Relaxed surfaces of Sr2PtCu (R3m)

Miller indices refer to the conventional cell with roughly a = 4.4 Å, c = 22.4 Å. A slab's termination, or an adsorbate's site, needn't be the most stable one. Unless it was free, the lattice is the bulk crystal's, which may come from another functional.

A (0001) slab (2 Cu, 2 Pt and 4 Sr atoms), relaxed in r2SCAN+rVV10 with the first 2 atoms held:
8
Lattice="4.3397 0 0 -2.1699 3.7583 0 0 0 26.9831" pbc="T T F"
Sr 0 0 11.567
Sr 0 2.506 15.416
Sr 0 0 7.729
Pt 2.17 1.253 9.602
Cu 0 2.506 9.595
Pt 0 0 17.377
Cu 2.17 1.253 17.392
Sr 0 2.506 19.253
